Relaxed structures: P21/m ZrTe3(001) on P6/mmm TiB2(10-11)

2 cells of ZrTe3(001) on 4 of TiB2(10-11), with [100] along [1-210]; the film is strained by +4.5% and +2.3% in the plane and −1.7% along its normal. The learned potential PET-MAD placed the film on the substrate, for up to three pairs of terminations. DFT then relaxed up to 6 Å on each side of the interface, with the rest of the substrate held and the rest of the film rigid, and the same atoms of each slab alone.

The interface (48 B, 24 Te, 24 Ti and 8 Zr atoms), relaxed in r2SCAN+rVV10:
104
Lattice="-6.0529 0 0 0 -8.302 0 0 0 43.2" pbc="T T F"
B -6.051 -6.536 6.82
B -3.024 -6.536 6.82
B -4.538 -2.385 6.82
B -1.511 -2.385 6.82
Ti -4.539 -8.226 7.123
Ti -1.512 -8.226 7.123
Ti -6.052 -4.075 7.123
Ti -3.026 -4.075 7.123
B -4.538 -5.909 7.283
B -1.512 -5.909 7.283
B -6.051 -1.758 7.283
B -3.025 -1.758 7.283
B -4.539 -4.822 8.761
B -1.513 -4.822 8.761
B -6.052 -0.671 8.761
B -3.026 -0.671 8.761
Ti -3.026 -6.615 9.126
Ti 0 -6.615 9.126
Ti -4.539 -2.464 9.126
Ti -1.513 -2.464 9.126
B -3.027 -4.262 9.431
B 0 -4.262 9.431
B -4.54 -0.111 9.431
B -1.514 -0.111 9.431
B -4.539 -7.32 10.805
B -1.513 -7.32 10.805
B -3.026 -3.169 10.805
B 0 -3.169 10.805
Ti -4.54 -4.965 11.128
Ti -1.513 -4.965 11.128
Ti -3.026 -0.814 11.128
Ti 0 -0.814 11.128
B -3.026 -6.764 11.467
B 0 -6.764 11.467
B -4.54 -2.613 11.467
B -1.513 -2.613 11.467
B -3.026 -5.661 12.822
B 0 -5.661 12.822
B -4.54 -1.51 12.822
B -1.513 -1.51 12.822
Ti -4.54 -7.459 13.165
Ti -1.513 -7.46 13.164
Ti -3.026 -3.319 13.159
Ti 0 -3.319 13.159
B -4.54 -5.108 13.491
B -1.513 -5.108 13.492
B -3.026 -0.946 13.483
B 0 -0.946 13.483
B -3.026 -8.164 14.869
B -0.001 -8.164 14.869
B -4.54 -4.019 14.874
B -1.513 -4.018 14.871
Ti -4.54 -1.664 15.149
Ti -1.513 -1.664 15.141
Ti -6.051 -5.801 15.189
Ti -3.029 -5.801 15.189
B -3.026 -3.447 15.536
B -0.001 -3.447 15.536
B -4.54 -7.607 15.56
B -1.513 -7.609 15.56
B -3.026 -2.353 16.938
B -0.001 -2.353 16.938
B -4.54 -6.532 17.008
B -1.514 -6.532 16.99
Ti -1.514 -4.151 17.203
Ti -4.54 -4.147 17.207
Ti -6.046 -0.064 17.203
Ti -3.034 -0.064 17.203
B -4.54 -1.768 17.432
B -1.514 -1.779 17.433
B -3.023 -5.98 17.505
B -0.005 -5.98 17.506
Te -2.994 -4.686 19.67
Te -0.035 -4.687 19.67
Te -6.047 -0.425 20
Te -3.042 -0.425 19.998
Zr -1.519 -6.703 21.52
Zr -1.52 -2.434 21.498
Te -4.537 -6.642 22.615
Te -4.538 -2.558 22.587
Te -1.519 -4.582 23.585
Te -1.521 -0.454 23.645
Zr -4.54 -4.594 24.733
Zr -4.54 -0.443 24.733
Te -5.939 -6.663 26.365
Te -5.939 -2.512 26.365
Te -3.205 -6.674 26.466
Te -3.205 -2.523 26.466
Te -1.467 -4.568 29.721
Te -1.467 -0.417 29.721
Te -4.787 -4.616 29.823
Te -4.787 -0.465 29.823
Zr -0.135 -6.677 31.455
Zr -0.135 -2.526 31.455
Te -3.139 -6.665 32.54
Te -3.139 -2.514 32.54
Te -0.126 -4.599 33.593
Te -0.126 -0.448 33.593
Zr -3.141 -4.594 34.682
Zr -3.141 -0.443 34.682
Te -4.524 -6.662 36.33
Te -4.524 -2.511 36.33
Te -1.791 -6.674 36.376
Te -1.791 -2.523 36.376

The strained slab of P21/m ZrTe3(001) alone (24 Te and 8 Zr atoms), relaxed in r2SCAN+rVV10:
32
Lattice="-6.0529 0 0 0 -8.302 0 0 0 30.24" pbc="T T F"
Te -2.891 -4.562 6.827
Te -2.89 -0.411 6.826
Te -0.153 -4.571 6.858
Te -0.152 -0.421 6.859
Zr -1.532 -6.642 8.532
Zr -1.533 -2.491 8.532
Te -4.551 -6.641 9.62
Te -4.552 -2.49 9.62
Te -1.535 -4.567 10.671
Te -1.535 -0.415 10.671
Zr -4.553 -4.566 11.758
Zr -4.553 -0.415 11.758
Te -5.952 -6.635 13.391
Te -5.952 -2.484 13.391
Te -3.218 -6.646 13.492
Te -3.218 -2.495 13.492
Te -1.48 -4.54 16.747
Te -1.48 -0.389 16.747
Te -4.8 -4.588 16.848
Te -4.8 -0.437 16.848
Zr -0.148 -6.649 18.481
Zr -0.148 -2.498 18.481
Te -3.152 -6.637 19.566
Te -3.152 -2.486 19.566
Te -0.139 -4.571 20.619
Te -0.139 -0.42 20.619
Zr -3.154 -4.565 21.708
Zr -3.154 -0.414 21.708
Te -4.537 -6.633 23.356
Te -1.804 -6.645 23.402
Te -4.537 -2.482 23.356
Te -1.804 -2.494 23.402
